Relaxed structures from a DFT study of HCOOH adsorbed on bare AlN(10-10)

They can include metastable forms and reference structures, such as a clean host or a free molecule. Learned potentials proposed many of the starting structures, and made any amorphous part.

A slab (Al48CH2N48O2), relaxed in r2SCAN+rVV10 with the first 48 atoms held:
101
Lattice="10.556 0 0 -4.6852 8.7729 0 0 0 26" pbc="T T F"
N 8.3 0.931 5.001
N 0.482 2.393 5
N 3.22 3.856 5
N 5.958 5.318 5
N -1.861 6.78 5
N 0.877 8.242 5
Al 1.306 0.851 5.201
Al 4.044 2.313 5.201
Al 6.782 3.775 5.202
Al -1.037 5.237 5.201
Al 1.701 6.699 5.201
Al 4.439 8.161 5.201
Al 6.656 0.716 5.763
N 3.024 0.928 5.84
Al -1.162 2.178 5.763
N 5.762 2.39 5.841
Al 1.576 3.64 5.763
N -2.057 3.853 5.841
Al 4.313 5.102 5.763
N 0.681 5.315 5.84
Al -3.505 6.564 5.763
N 3.419 6.777 5.84
Al -0.767 8.026 5.763
N -4.399 8.239 5.84
N 6.92 0.221 7.64
N -0.898 1.683 7.64
N 1.84 3.146 7.64
N 4.577 4.608 7.64
N -3.241 6.07 7.64
N -0.503 7.532 7.64
Al -0.009 0.019 7.68
Al 2.728 1.482 7.68
Al 5.466 2.944 7.681
Al -2.352 4.406 7.681
Al 0.386 5.868 7.68
Al 3.123 7.33 7.68
Al 5.277 0.003 8.512
N 1.644 0.218 8.535
Al 8.015 1.465 8.512
N 4.381 1.681 8.535
Al 0.197 2.927 8.512
N 7.119 3.143 8.536
Al 2.934 4.389 8.512
N -0.699 4.605 8.535
Al 5.673 5.851 8.512
N 2.038 6.067 8.535
Al -2.146 7.314 8.512
N 4.777 7.529 8.535
Al 1.365 0.737 10.341
N 8.29 0.95 10.313
N 0.466 2.41 10.317
Al 6.843 3.656 10.346
N 3.208 3.872 10.328
Al -0.972 5.121 10.348
N 5.948 5.334 10.321
Al 1.762 6.587 10.341
N -1.866 6.802 10.326
Al 4.495 8.055 10.331
N 0.876 8.268 10.325
Al 4.105 2.192 10.353
Al 6.649 0.773 11.204
N 3.001 0.947 11.226
Al 9.353 2.224 11.186
N 5.742 2.426 11.22
Al 1.55 3.669 11.179
N -2.078 3.893 11.212
Al 4.306 5.118 11.18
N 0.674 5.343 11.219
Al -3.513 6.578 11.175
N 3.426 6.793 11.217
Al -0.776 8.064 11.181
N 6.14 8.239 11.219
Al 0.028 0.059 13.013
N 6.93 0.207 12.999
N -0.88 1.68 12.96
N 1.849 3.117 13.022
N 4.606 4.592 13.039
N 7.317 6.044 13.028
Al 3.062 7.306 13.018
N -0.488 7.513 13.024
Al 2.745 1.446 13.107
Al 5.532 2.887 13.118
Al 8.214 4.323 13.11
Al 0.402 5.832 13.099
Al 0.118 3.041 13.65
Al 5.23 0.13 13.659
Al 2.878 4.49 13.658
Al 5.638 5.933 13.698
Al -2.2 7.417 13.661
N 1.634 0.184 13.88
Al 8.036 1.473 13.941
N 4.386 1.665 13.858
N 7.164 3.067 13.878
N -0.692 4.593 13.851
N 2.063 6.041 13.854
N 4.751 7.545 13.888
O 8.682 0.536 15.316
C 4.483 8.031 15.306
H -4.213 8.47 15.643
H 3.773 7.341 15.781
O 5.675 7.88 16.047

A slab (Al48CH2N48O2), relaxed in r2SCAN+rVV10 with the first 48 atoms held:
101
Lattice="10.556 0 0 -4.6852 8.7729 0 0 0 26" pbc="T T F"
N 8.3 0.931 5.001
N 0.482 2.393 5
N 3.22 3.856 5
N 5.958 5.318 5
N -1.861 6.78 5
N 0.877 8.242 5
Al 1.306 0.851 5.201
Al 4.044 2.313 5.201
Al 6.782 3.775 5.202
Al -1.037 5.237 5.201
Al 1.701 6.699 5.201
Al 4.439 8.161 5.201
Al 6.656 0.716 5.763
N 3.024 0.928 5.84
Al -1.162 2.178 5.763
N 5.762 2.39 5.841
Al 1.576 3.64 5.763
N -2.057 3.853 5.841
Al 4.313 5.102 5.763
N 0.681 5.315 5.84
Al -3.505 6.564 5.763
N 3.419 6.777 5.84
Al -0.767 8.026 5.763
N -4.399 8.239 5.84
N 6.92 0.221 7.64
N -0.898 1.683 7.64
N 1.84 3.146 7.64
N 4.577 4.608 7.64
N -3.241 6.07 7.64
N -0.503 7.532 7.64
Al -0.009 0.019 7.68
Al 2.728 1.482 7.68
Al 5.466 2.944 7.681
Al -2.352 4.406 7.681
Al 0.386 5.868 7.68
Al 3.123 7.33 7.68
Al 5.277 0.003 8.512
N 1.644 0.218 8.535
Al 8.015 1.465 8.512
N 4.381 1.681 8.535
Al 0.197 2.927 8.512
N 7.119 3.143 8.536
Al 2.934 4.389 8.512
N -0.699 4.605 8.535
Al 5.673 5.851 8.512
N 2.038 6.067 8.535
Al -2.146 7.314 8.512
N 4.777 7.529 8.535
Al 1.369 0.727 10.341
N 8.271 0.943 10.33
Al 4.116 2.196 10.344
N 0.465 2.408 10.319
Al 6.844 3.66 10.346
N 3.222 3.881 10.318
Al -0.981 5.137 10.332
N 5.966 5.346 10.334
Al 1.76 6.59 10.342
N -1.869 6.802 10.317
Al 4.492 8.041 10.348
N 0.861 8.255 10.318
Al 1.567 3.669 11.149
Al 6.611 0.729 11.217
N 3.009 0.959 11.189
Al 9.364 2.198 11.16
N 5.761 2.417 11.217
N -2.052 3.884 11.235
Al 4.307 5.147 11.178
N 0.659 5.322 11.219
Al -3.499 6.615 11.21
N 3.396 6.801 11.228
Al -0.789 8.066 11.203
N 6.138 8.26 11.21
N 9.641 1.647 12.996
N 1.864 3.128 12.971
N 4.616 4.593 13.008
Al 0.436 5.899 13.029
N -0.506 7.517 12.981
N 6.887 0.183 13.063
Al 2.767 1.438 13.051
Al 5.481 2.896 13.092
Al 8.165 4.374 13.056
N -3.192 6.076 13.069
Al 3.126 7.3 13.119
Al 5.883 8.743 13.075
Al 0.203 2.913 13.618
Al 2.902 4.484 13.634
Al 7.926 1.557 13.655
Al 5.626 5.979 13.662
N 1.629 0.256 13.831
N 4.375 1.685 13.832
Al 5.174 0.077 13.872
N 7.139 3.123 13.872
N -0.653 4.528 13.881
N 2.048 6.008 13.86
Al -2.164 7.465 13.864
N 4.783 7.513 13.86
H -0.807 4.81 14.849
O -1.544 7.037 15.582
O 0.4 8.191 15.621
C -0.49 7.474 16.135
H -0.342 7.185 17.182
